Relaxed point defects in HfZr5N5 (C2/m)

Each is one defect in a periodic cell, named by the atoms that it adds and removes. Nearby atoms may have rearranged, and its site needn't be the most stable one. Unless it was free, the lattice is the bulk crystal's, which may come from another functional.

One interstitial S atom (Hf6N30SZr30), relaxed in r2SCAN with the lattice free:
67
Lattice="-3.0732 -6.9017 -6.1716 6.1463 0 12.3432 -10.276 0 -0.0018" pbc="T T T"
Zr -10.326 -6.878 -5.207
N -5.133 -6.892 -5.202
Zr -7.135 -6.871 -4.133
Zr -12.248 -4.742 -4.138
Zr -4.154 -6.9 -3.106
Zr -9.278 -4.531 -3.105
Zr -1.152 -6.867 -2.084
Zr -6.287 -4.623 -2.073
N -1.024 -4.565 -2.012
N -6.245 -2.285 -1.994
Zr -1.035 -2.285 -1.935
Zr -8.221 -6.877 -1.025
N -3.153 -6.892 -1.01
N -8.302 -4.564 -1.021
Zr -3.095 -4.589 -1.019
Zr -8.246 -2.285 -1.038
N -3.176 -2.285 -1.01
Hf -5.165 -6.854 -0.04
N -0.043 -6.89 -0.029
N -5.176 -4.579 -0.018
Hf -0.045 -4.619 -0.005
Hf -5.177 -2.285 0.013
N -0.026 -2.285 0.019
N -7.165 -6.889 0.969
Zr -2.124 -6.887 0.991
Zr -7.253 -4.594 0.965
N -2.06 -4.58 0.969
N -7.196 -2.285 0.985
Zr -2.145 -2.285 0.987
Zr -9.175 -6.73 2.033
Zr -4.062 -4.601 2.038
N 0.948 -4.52 1.982
Zr -9.2 -2.285 2.033
N -4.189 -2.285 1.988
N 0.948 -0.05 1.982
Zr -6.192 -2.285 3.042
Zr -1.08 -4.572 3.066
Zr -3.214 -6.849 4.098
N -3.09 -4.569 4.141
Zr 1.922 -4.605 4.087
Zr -3.211 -2.285 4.066
N 2.018 -2.285 4.069
N -3.09 -0.002 4.141
Zr -5.148 -4.595 5.147
N -5.224 -2.285 5.129
Zr -0.022 -6.883 5.153
N -0.08 -4.58 5.162
Zr -0.035 -2.285 5.159
Hf 2.958 -2.285 5.964
Hf -2.092 -4.618 6.131
N 3.031 -4.582 6.143
N -2.074 -2.285 6.137
N -2.102 -6.893 6.154
Hf 3.028 -6.853 6.166
N -4.092 -4.583 7.141
Zr -4.052 -2.285 7.104
N 1.011 -2.285 7.138
Zr 0.95 -4.585 7.162
N -1.121 -4.57 8.156
Zr -1.039 -2.285 8.215
S 4 -2.285 8.199
N -1.121 -0.001 8.156
N -3.131 -2.285 9.243
Zr -3.132 -0.039 9.239
Zr 1.831 -2.285 9.317
N 5.122 -0.005 10.331
N -2.155 -0.007 11.322
